Relaxed crystal structures

Gd2Si2O7 (Pnma), relaxed in r2SCAN:
{"group": "Pnma", "cell": {"a": 13.864, "b": 8.29, "c": 5.066}, "sites": [["Gd", "8d", 0.1255, 0.0082, 0.1617], ["Si", "4c", 0.18, 0.25, 0.6233], ["Si", "4c", 0.461, 0.25, 0.1237], ["O", "4c", 0.0796, 0.25, 0.442], ["O", "4c", 0.1546, 0.25, 0.9328], ["O", "4c", 0.4011, 0.25, 0.8503], ["O", "8d", 0.0471, 0.584, 0.7891], ["O", "8d", 0.2317, 0.0883, 0.5162]]}

Fe2SiO4 (I-42d), relaxed in r2SCAN:
{"group": "I-42d", "cell": {"a": 6.956, "c": 6.776}, "sites": [["Fe", "8d", 0.1218, 0.25, 0.125], ["Si", "4b", 0, 0, 0.5], ["O", "16e", 0.3103, 0.4709, 0.1382]]}

Fe2SiO4 (I-42d), relaxed in HSE06:
{"group": "I-42d", "cell": {"a": 7.133, "c": 6.56}, "sites": [["Fe", "8d", 0.1628, 0.25, 0.125], ["Si", "4b", 0, 0, 0.5], ["O", "16e", 0.3108, 0.4903, 0.1396]]}

SmBiMn2Si2O10 (C2), relaxed in r2SCAN:
{"group": "C2", "cell": {"a": 6.478, "b": 9.278, "c": 6.795, "beta": 112.92}, "sites": [["Bi", "2a", 0, 0.187, 0], ["Sm", "2b", 0, 0.8228, 0.5], ["Mn", "4c", 0.4951, -0.0035, 0.2527], ["Si", "2b", 0, 0.1587, 0.5], ["Si", "2a", 0, 0.8302, 0], ["O", "2b", 0, 0.5744, 0.5], ["O", "2a", 0, 0.4202, 0], ["O", "4c", 0.1847, 0.0477, 0.6632], ["O", "4c", 0.8147, 0.9302, 0.8186], ["O", "4c", 0.3918, 0.2292, 0.1335], ["O", "4c", 0.6053, 0.7617, 0.3669]]}
